Relaxed structures from a DFT study of a single Cu adatom at a B step (with a triangular microfacet), with Ta in every second site of its edge, of Cu(111)

They can include metastable forms and reference structures, such as a clean host or a free molecule. Learned potentials proposed many of the starting structures, and made any amorphous part.

A clean slab (Cu94Ta2), relaxed in r2SCAN+rVV10 with the first 48 atoms held:
96
Lattice="10.0709 0 0 0 11.8092 0 0 0 24.2" pbc="T T F"
Cu 0 4.294 2
Cu 2.518 4.294 2
Cu 5.035 4.294 2
Cu 7.553 4.294 2
Cu 1.259 6.441 2.38
Cu 3.777 6.441 2.38
Cu 6.294 6.441 2.38
Cu 8.812 6.441 2.38
Cu 0 8.588 2.759
Cu 2.518 8.588 2.759
Cu 5.035 8.588 2.759
Cu 7.553 8.588 2.759
Cu 1.259 10.736 3.139
Cu 3.777 10.736 3.139
Cu 6.294 10.736 3.139
Cu 8.812 10.736 3.139
Cu 0 1.074 3.518
Cu 2.518 1.074 3.518
Cu 5.035 1.074 3.518
Cu 7.553 1.074 3.518
Cu 1.259 3.221 3.898
Cu 3.777 3.221 3.898
Cu 6.294 3.221 3.898
Cu 8.812 3.221 3.898
Cu 0 5.368 4.277
Cu 2.518 5.368 4.277
Cu 5.035 5.368 4.277
Cu 7.553 5.368 4.277
Cu 1.259 7.515 4.657
Cu 3.777 7.515 4.657
Cu 6.294 7.515 4.657
Cu 8.812 7.515 4.657
Cu 0 9.662 5.037
Cu 2.518 9.662 5.037
Cu 5.035 9.662 5.037
Cu 7.553 9.662 5.037
Cu 1.259 0 5.416
Cu 3.777 0 5.416
Cu 6.294 0 5.416
Cu 8.812 0 5.416
Cu 0 2.147 5.796
Cu 2.518 2.147 5.796
Cu 5.035 2.147 5.796
Cu 7.553 2.147 5.796
Cu 1.259 4.294 6.175
Cu 3.777 4.294 6.175
Cu 6.294 4.294 6.175
Cu 8.812 4.294 6.175
Cu 2.521 6.451 6.541
Cu 5.032 6.451 6.541
Cu 7.556 6.451 6.541
Cu 10.068 6.451 6.541
Cu 1.259 8.591 6.908
Cu 3.777 8.592 6.928
Cu 6.294 8.591 6.908
Cu 8.812 8.592 6.928
Cu 0.003 10.724 7.311
Cu 2.515 10.724 7.311
Cu 5.038 10.724 7.311
Cu 7.551 10.724 7.311
Cu 1.259 1.072 7.681
Cu 3.777 1.063 7.678
Cu 6.294 1.072 7.681
Cu 8.812 1.063 7.678
Cu 2.519 3.218 8.062
Cu 5.034 3.218 8.062
Cu 7.555 3.218 8.062
Cu 10.069 3.218 8.062
Cu 1.259 5.364 8.388
Cu 6.294 5.364 8.388
Cu 3.777 5.404 8.457
Cu 8.812 5.404 8.457
Cu 0.005 7.578 8.852
Cu 2.512 7.578 8.852
Cu 5.041 7.578 8.852
Cu 7.548 7.578 8.852
Cu 1.259 9.685 9.214
Cu 3.777 9.67 9.239
Cu 6.294 9.685 9.214
Cu 8.812 9.67 9.239
Cu 2.523 11.807 9.562
Cu 5.03 11.807 9.562
Cu 7.558 11.807 9.562
Cu 10.066 11.807 9.562
Cu 1.259 2.118 9.934
Cu 3.777 2.128 9.939
Cu 6.294 2.118 9.934
Cu 8.812 2.128 9.939
Cu 2.525 4.25 10.341
Cu 5.028 4.25 10.341
Cu 7.56 4.25 10.341
Cu 10.064 4.25 10.341
Cu 1.259 6.344 10.604
Cu 6.294 6.344 10.604
Ta 3.777 6.485 10.781
Ta 8.812 6.485 10.781

A clean slab (Cu94Ta2), relaxed in PBEsol with the first 48 atoms held:
96
Lattice="10.08 0 0 0 11.8198 0 0 0 24.2218" pbc="T T F"
Cu 0 4.298 2.002
Cu 2.52 4.298 2.002
Cu 5.04 4.298 2.002
Cu 7.56 4.298 2.002
Cu 1.26 6.447 2.382
Cu 3.78 6.447 2.382
Cu 6.3 6.447 2.382
Cu 8.82 6.447 2.382
Cu 0 8.596 2.762
Cu 2.52 8.596 2.762
Cu 5.04 8.596 2.762
Cu 7.56 8.596 2.762
Cu 1.26 10.745 3.142
Cu 3.78 10.745 3.142
Cu 6.3 10.745 3.142
Cu 8.82 10.745 3.142
Cu 0 1.075 3.521
Cu 2.52 1.075 3.521
Cu 5.04 1.075 3.521
Cu 7.56 1.075 3.521
Cu 1.26 3.224 3.901
Cu 3.78 3.224 3.901
Cu 6.3 3.224 3.901
Cu 8.82 3.224 3.901
Cu 0 5.373 4.281
Cu 2.52 5.373 4.281
Cu 5.04 5.373 4.281
Cu 7.56 5.373 4.281
Cu 1.26 7.522 4.661
Cu 3.78 7.522 4.661
Cu 6.3 7.522 4.661
Cu 8.82 7.522 4.661
Cu 0 9.671 5.041
Cu 2.52 9.671 5.041
Cu 5.04 9.671 5.041
Cu 7.56 9.671 5.041
Cu 1.26 0 5.421
Cu 3.78 0 5.421
Cu 6.3 0 5.421
Cu 8.82 0 5.421
Cu 0 2.149 5.801
Cu 2.52 2.149 5.801
Cu 5.04 2.149 5.801
Cu 7.56 2.149 5.801
Cu 1.26 4.298 6.181
Cu 3.78 4.298 6.181
Cu 6.3 4.298 6.181
Cu 8.82 4.298 6.181
Cu 2.523 6.458 6.548
Cu 5.037 6.458 6.548
Cu 7.563 6.458 6.548
Cu 10.077 6.458 6.548
Cu 1.26 8.599 6.916
Cu 3.78 8.6 6.935
Cu 6.3 8.599 6.916
Cu 8.82 8.6 6.935
Cu 0.002 10.735 7.314
Cu 2.518 10.735 7.314
Cu 5.042 10.735 7.314
Cu 7.558 10.735 7.314
Cu 1.26 1.073 7.686
Cu 3.78 1.064 7.682
Cu 6.3 1.073 7.686
Cu 8.82 1.064 7.682
Cu 2.522 3.22 8.068
Cu 5.038 3.22 8.068
Cu 7.561 3.22 8.068
Cu 10.078 3.22 8.068
Cu 1.26 5.37 8.394
Cu 6.3 5.37 8.394
Cu 3.78 5.407 8.461
Cu 8.82 5.407 8.461
Cu 0.005 7.586 8.867
Cu 2.515 7.586 8.867
Cu 5.045 7.586 8.867
Cu 7.555 7.586 8.867
Cu 1.26 9.698 9.217
Cu 3.78 9.685 9.24
Cu 6.3 9.698 9.217
Cu 8.82 9.685 9.24
Cu 2.525 0 9.567
Cu 5.035 0 9.567
Cu 7.565 0 9.567
Cu 10.075 0 9.567
Cu 1.26 2.118 9.941
Cu 3.78 2.128 9.945
Cu 6.3 2.118 9.941
Cu 8.82 2.128 9.945
Cu 2.526 4.248 10.347
Cu 5.034 4.248 10.347
Cu 7.566 4.248 10.347
Cu 10.074 4.248 10.347
Cu 1.26 6.344 10.614
Cu 6.3 6.344 10.614
Ta 3.78 6.469 10.778
Ta 8.82 6.469 10.778

A clean slab (Cu94Ta2), relaxed in RPBE with the first 48 atoms held:
96
Lattice="10.3891 0 0 0 12.1823 0 0 0 24.9647" pbc="T T F"
Cu 0 4.43 2.063
Cu 2.597 4.43 2.063
Cu 5.194 4.43 2.063
Cu 7.792 4.43 2.063
Cu 1.299 6.645 2.455
Cu 3.896 6.645 2.455
Cu 6.493 6.645 2.455
Cu 9.091 6.645 2.455
Cu 0 8.86 2.846
Cu 2.597 8.86 2.846
Cu 5.194 8.86 2.846
Cu 7.792 8.86 2.846
Cu 1.299 11.075 3.238
Cu 3.896 11.075 3.238
Cu 6.493 11.075 3.238
Cu 9.091 11.075 3.238
Cu 0 1.107 3.629
Cu 2.597 1.107 3.629
Cu 5.194 1.107 3.629
Cu 7.792 1.107 3.629
Cu 1.299 3.322 4.021
Cu 3.896 3.322 4.021
Cu 6.493 3.322 4.021
Cu 9.091 3.322 4.021
Cu 0 5.537 4.413
Cu 2.597 5.537 4.413
Cu 5.194 5.537 4.413
Cu 7.792 5.537 4.413
Cu 1.299 7.752 4.804
Cu 3.896 7.752 4.804
Cu 6.493 7.752 4.804
Cu 9.091 7.752 4.804
Cu 0 9.967 5.196
Cu 2.597 9.967 5.196
Cu 5.194 9.967 5.196
Cu 7.792 9.967 5.196
Cu 1.299 0 5.587
Cu 3.896 0 5.587
Cu 6.493 0 5.587
Cu 9.091 0 5.587
Cu 0 2.215 5.979
Cu 2.597 2.215 5.979
Cu 5.194 2.215 5.979
Cu 7.792 2.215 5.979
Cu 1.299 4.43 6.37
Cu 3.896 4.43 6.37
Cu 6.493 4.43 6.37
Cu 9.091 4.43 6.37
Cu 2.599 6.655 6.745
Cu 5.193 6.655 6.745
Cu 7.794 6.655 6.745
Cu 10.387 6.655 6.745
Cu 1.299 8.859 7.128
Cu 3.896 8.86 7.146
Cu 6.493 8.859 7.128
Cu 9.091 8.86 7.146
Cu 0.002 11.066 7.532
Cu 2.595 11.066 7.532
Cu 5.197 11.066 7.532
Cu 7.79 11.066 7.532
Cu 1.299 1.11 7.918
Cu 3.896 1.1 7.914
Cu 6.493 1.11 7.918
Cu 9.091 1.1 7.914
Cu -0.001 3.323 8.313
Cu 2.598 3.323 8.313
Cu 5.194 3.323 8.313
Cu 7.793 3.323 8.313
Cu 1.299 5.538 8.652
Cu 6.493 5.538 8.652
Cu 3.896 5.577 8.714
Cu 9.091 5.577 8.714
Cu 0.004 7.819 9.15
Cu 2.594 7.819 9.15
Cu 5.198 7.819 9.15
Cu 7.788 7.819 9.15
Cu 1.299 9.999 9.487
Cu 3.896 9.985 9.514
Cu 6.493 9.999 9.487
Cu 9.091 9.985 9.514
Cu 2.602 0.001 9.854
Cu 5.19 0.001 9.854
Cu 7.797 0.001 9.854
Cu 10.384 0.001 9.854
Cu 1.299 2.185 10.243
Cu 3.896 2.195 10.247
Cu 6.493 2.185 10.243
Cu 9.091 2.195 10.247
Cu 2.607 4.381 10.669
Cu 5.185 4.381 10.669
Cu 7.801 4.381 10.669
Cu 10.38 4.381 10.669
Cu 1.299 6.533 10.953
Cu 6.493 6.533 10.953
Ta 3.896 6.64 11.069
Ta 9.091 6.64 11.069
